Relaxed structures from a DFT study of interstitial Cu in Si (Fd-3m)

They can include metastable forms and reference structures, such as a clean host or a free molecule. Learned potentials proposed many of the starting structures, and made any amorphous part.

A periodic cell (CuSi256, net moment 1 μB), relaxed in r2SCAN:
257
Lattice="-10.8885 10.8885 10.8885 10.8885 -10.8885 10.8885 10.8885 10.8885 -10.8885" pbc="T T T"
Si 9.523 6.8 -6.801
Si 6.799 9.524 -6.801
Si 5.444 5.445 -5.446
Si 10.889 5.443 -5.444
Si 8.164 8.165 -5.443
Si 5.441 10.89 -5.443
Si 9.528 4.083 -4.083
Si 14.972 4.08 -4.081
Si 6.803 6.804 -4.082
Si 12.247 6.793 -4.07
Si 4.082 9.529 -4.082
Si 9.522 9.524 -4.078
Si 6.791 12.248 -4.069
Si 10.888 2.721 -2.721
Si 16.332 2.72 -2.72
Si 8.168 5.445 -2.722
Si 13.613 5.437 -2.715
Si 5.444 8.168 -2.722
Si 10.889 8.166 -2.72
Si 2.72 10.889 -2.721
Si 8.164 10.889 -2.719
Si 5.435 13.614 -2.714
Si 9.527 1.361 -1.361
Si 14.971 1.36 -1.361
Si 6.807 4.084 -1.362
Si 12.249 4.079 -1.356
Si 4.083 6.807 -1.362
Si 9.528 6.805 -1.36
Si 1.36 9.528 -1.36
Si 6.803 9.528 -1.359
Si 4.078 12.25 -1.356
Si 5.445 0.001 0
Si 10.888 0 0.001
Si 16.33 -0.002 0.001
Si 8.166 2.722 -0.001
Si 13.611 2.719 0.003
Si 2.757 2.758 -0.036
Si 0 5.446 0.001
Si 10.888 5.443 0.001
Si 5.45 5.451 -0.003
Si 2.722 8.167 0
Si 8.168 8.168 0
Si -0.001 10.889 0.001
Si 5.442 10.889 0.002
Si 2.718 13.611 0.004
Si 8.164 13.611 0.002
Si 1.395 1.396 1.327
Si 9.527 -1.36 1.362
Si 14.969 -1.361 1.362
Si 6.805 1.361 1.361
Si 12.249 1.36 1.363
Si 17.688 1.365 1.359
Si 4.095 4.096 1.364
Si 9.527 4.082 1.361
Si 14.97 4.084 1.363
Si 1.36 6.806 1.362
Si 6.808 6.809 1.361
Si 12.248 6.805 1.362
Si -1.361 9.528 1.362
Si 4.082 9.527 1.362
Si 9.527 9.528 1.362
Si 1.358 12.249 1.363
Si 6.804 12.249 1.363
Si -1.363 14.971 1.361
Si 4.082 14.971 1.363
Si 1.363 17.689 1.358
Si 5.445 -2.722 2.724
Si 10.887 -2.722 2.723
Si 16.33 -2.722 2.721
Cu -0.002 0.004 2.723
Si 2.735 0 2.722
Si 8.165 -0.001 2.723
Si 13.61 0 2.723
Si 19.04 0 2.724
Si -0.001 2.736 2.723
Si 5.445 2.722 2.721
Si 10.887 2.721 2.723
Si 16.329 2.723 2.725
Si -2.724 5.446 2.724
Si 2.721 5.446 2.722
Si 8.166 5.444 2.722
Si 13.609 5.445 2.724
Si -0.002 8.166 2.723
Si 5.444 8.167 2.722
Si 10.887 8.167 2.723
Si -2.723 10.889 2.722
Si 2.72 10.888 2.723
Si 8.165 10.888 2.723
Si -0.001 13.611 2.722
Si 5.443 13.61 2.724
Si 2.721 16.331 2.724
Si -0.002 19.041 2.723
Si 9.526 -4.083 4.084
Si 14.97 -4.084 4.082
Si 1.394 -1.396 4.118
Si 6.805 -1.361 4.084
Si 12.248 -1.36 4.083
Si -1.398 1.397 4.12
Si 4.086 1.364 4.087
Si 9.526 1.36 4.083
Si 14.97 1.361 4.084
Si 1.363 4.088 4.088
Si 6.804 4.083 4.082
Si 12.248 4.083 4.084
Si -1.363 6.806 4.084
Si 4.082 6.805 4.082
Si 9.526 6.805 4.083
Si -4.084 9.528 4.083
Si 1.358 9.527 4.083
Si 6.804 9.527 4.083
Si -1.361 12.25 4.082
Si 4.082 12.249 4.084
Si 1.36 14.971 4.084
Si 10.888 -5.444 5.444
Si 8.166 -2.723 5.445
Si 13.61 -2.72 5.442
Si 5.445 -0.001 5.445
Si 10.887 0 5.445
Si 2.722 2.723 5.446
Si 8.164 2.719 5.442
Si 13.608 2.722 5.446
Si -0.003 5.447 5.445
Si 5.442 5.443 5.443
Si 10.887 5.444 5.444
Si -2.724 8.168 5.445
Si 2.718 8.165 5.442
Si 8.165 8.166 5.444
Si -5.445 10.889 5.444
Si -0.001 10.889 5.444
Si 5.443 10.888 5.444
Si -2.72 13.611 5.442
Si 2.722 13.609 5.446
Si 2.757 -2.757 5.481
Si -0.002 0 5.459
Si -2.76 2.758 5.481
Si 9.528 -6.805 6.806
Si 14.972 -6.804 6.803
Si 6.807 -4.085 6.807
Si 12.249 -4.079 6.802
Si 4.095 -1.359 6.819
Si 9.527 -1.361 6.806
Si 1.363 1.364 6.811
Si 6.804 1.359 6.806
Si 12.247 1.361 6.806
Si -1.361 4.096 6.819
Si 4.083 4.083 6.807
Si 9.525 4.079 6.802
Si 14.967 4.084 6.807
Si -4.086 6.808 6.807
Si 1.358 6.806 6.807
Si 6.803 6.804 6.803
Si 12.247 6.805 6.806
Si -6.806 9.529 6.805
Si -1.362 9.528 6.805
Si 4.078 9.527 6.802
Si 9.526 9.527 6.805
Si 1.36 12.249 6.806
Si 6.804 12.248 6.806
Si -4.08 12.25 6.802
Si 10.889 -8.167 8.165
Si 8.168 -5.445 8.168
Si 13.612 -5.438 8.16
Si 5.45 -2.726 8.173
Si 10.888 -2.721 8.166
Si 2.721 -0.001 8.169
Si 8.166 -0.001 8.167
Si -0.003 2.722 8.169
Si 5.442 2.72 8.166
Si 10.886 2.721 8.167
Si 2.718 5.443 8.166
Si 8.162 5.438 8.16
Si 13.606 5.445 8.168
Si -2.727 5.451 8.174
Si -5.447 8.168 8.168
Si -0.002 8.167 8.168
Si 5.436 8.163 8.16
Si 10.886 8.166 8.165
Si -8.167 10.89 8.165
Si -2.723 10.889 8.166
Si 2.72 10.888 8.167
Si 8.165 10.887 8.165
Si -5.438 13.613 8.16
Si 9.523 -9.524 9.524
Si 6.803 -6.805 9.528
Si 12.246 -6.793 9.515
Si 4.083 -4.084 9.531
Si 9.528 -4.083 9.528
Si 1.36 -1.361 9.529
Si 6.808 -1.362 9.532
Si -1.363 1.361 9.529
Si 4.082 1.36 9.528
Si 9.526 1.361 9.528
Si -4.086 4.084 9.531
Si 1.358 4.083 9.528
Si 6.803 4.081 9.526
Si 12.247 4.083 9.528
Si -6.806 6.804 9.527
Si -1.363 6.809 9.532
Si 4.079 6.804 9.527
Si 9.528 6.793 9.515
Si -4.084 9.528 9.527
Si 1.359 9.527 9.528
Si 6.791 9.529 9.515
Si -6.793 12.247 9.515
Si 8.164 -8.165 10.888
Si 5.444 -5.445 10.891
Si 2.721 -2.723 10.89
Si 8.168 -2.723 10.891
Si -0.001 0 10.889
Si 5.443 -0.001 10.89
Si 2.718 2.719 10.888
Si 8.164 2.721 10.889
Si -5.447 5.445 10.892
Si -0.002 5.444 10.89
Si 5.437 5.438 10.886
Si 10.886 5.443 10.889
Si 8.129 8.131 10.853
Si -8.167 8.165 10.888
Si -2.724 8.169 10.892
Si 2.72 8.165 10.889
Si 9.523 -6.801 12.247
Si 6.804 1.361 12.25
Si 4.078 4.079 12.249
Si -6.802 9.524 12.246
Si 9.491 9.493 12.216
Si 6.804 -4.083 12.252
Si 4.082 -1.361 12.251
Si 1.359 1.36 12.25
Si -1.363 4.083 12.251
Si -4.084 6.805 12.252
Si 1.359 6.805 12.25
Si 6.791 6.793 12.252
Si 5.442 -2.721 13.612
Si 2.72 0 13.611
Si -0.001 2.722 13.611
Si 5.442 2.721 13.61
Si -2.723 5.443 13.612
Si 2.72 5.444 13.61
Si 8.164 5.443 13.61
Si 6.791 -6.792 14.971
Si 4.078 -4.079 14.973
Si 1.359 -1.36 14.972
Si -1.361 1.36 14.972
Si 4.082 1.361 14.972
Si -4.081 4.079 14.973
Si 1.36 4.083 14.972
Si 6.804 4.083 14.971
Si -6.794 6.793 14.97
Si 5.436 -5.438 16.337
Si 2.718 -2.72 16.334
Si -0.001 0 16.333
Si -2.721 2.719 16.334
Si 2.721 2.722 16.332
Si -5.439 5.437 16.337
Si 1.36 1.361 17.694
Si 1.363 -1.364 20.412
Si -0.001 0 21.764
